Relaxed structures from a DFT study of these cases:
- solid Rh(C6H10)(C5H5) (C6H10 has SMILES C=CCCC=C); molecular crystal, 2 formula units per primitive cell, hypothetical packing copied from the Co analogue, an ordered model of a disordered crystal
- gaseous Rh(C6H10)(C5H5) (C6H10 has SMILES C=CCCC=C); 2 formula units per primitive cell, hypothetical packing copied from the Co analogue, an ordered model of a disordered crystal

They can include metastable forms, forms that only their symmetry keeps from distorting, and reference structures, such as a clean host or a free molecule. Many lattices were held, and may come from another functional.

The crystal (Rh(C6H10)(C5H5)), relaxed in rev-vdW-DF2 with the lattice free:
{"group": "Pc", "cell": {"a": 5.613, "b": 12.792, "c": 8.012, "beta": 124.39}, "sites": [["C", "2a", 0.0012, 0.215, 0.1532], ["C", "2a", 0.0459, 0.0993, 0.1397], ["C", "2a", 0.3482, 0.1724, 0.7258], ["C", "2a", 0.4995, 0.3911, 0.5978], ["C", "2a", 0.591, 0.4515, 0.7729], ["C", "2a", 0.6075, 0.1192, 0.788], ["C", "2a", 0.7502, 0.3437, 0.6209], ["C", "2a", 0.7582, 0.0501, 0.9751], ["C", "2a", 0.759, 0.2558, 0.147], ["C", "2a", 0.8963, 0.4361, 0.9108], ["C", "2a", 0.9964, 0.3728, 0.8128], ["H", "2a", 0.0293, 0.4719, 0.0596], ["H", "2a", 0.1402, 0.0598, 0.2878], ["H", "2a", 0.1963, 0.1945, 0.567], ["H", "2a", 0.2, 0.2619, 0.2307], ["H", "2a", 0.2042, 0.0893, 0.1001], ["H", "2a", 0.2188, 0.3501, 0.8747], ["H", "2a", 0.2493, 0.1608, 0.8096], ["H", "2a", 0.2774, 0.3828, 0.4671], ["H", "2a", 0.4575, 0.4981, 0.8031], ["H", "2a", 0.5997, 0.2027, 0.1394], ["H", "2a", 0.6177, 0.0422, 0.03], ["H", "2a", 0.6541, 0.1022, 0.6751], ["H", "2a", 0.7495, 0.294, 0.5102], ["H", "2a", 0.7789, 0.3308, 0.2204], ["H", "2a", 0.7909, 0.0298, 0.4385], ["Rh", "2a", 0.7003, 0.2807, 0.8651]]}

A free molecule (11 C, 15 H and 1 Rh atoms), relaxed in rev-vdW-DF2:
27
pbc="F F F"
H -2.069 0.972 2.688
H -1.457 2.057 1.424
H 0.18 0.027 3.043
H 0.384 1.781 3.013
H -1.654 -2.123 0.371
H -0.605 -1.678 1.807
H 1.621 -1.292 1.673
H 2.687 -0.46 0.427
H -2.45 0.199 0.168
H 1.5 1.694 0.841
H -0.136 -2.452 -2.49
H -1.994 -0.478 -2.423
H 2.294 -1.302 -2.275
H -0.699 1.911 -2.299
H 1.955 1.382 -2.134
C -1.326 1.056 1.869
C 0.104 0.914 2.392
C -1.113 -1.334 0.902
C 1.74 -0.459 0.974
C -1.571 0.013 0.798
C 1.06 0.763 1.217
C 0.067 -1.388 -2.413
C -0.917 -0.338 -2.351
C 1.339 -0.783 -2.302
C -0.236 0.928 -2.293
C 1.156 0.647 -2.21
Rh 0.141 -0.254 -0.418
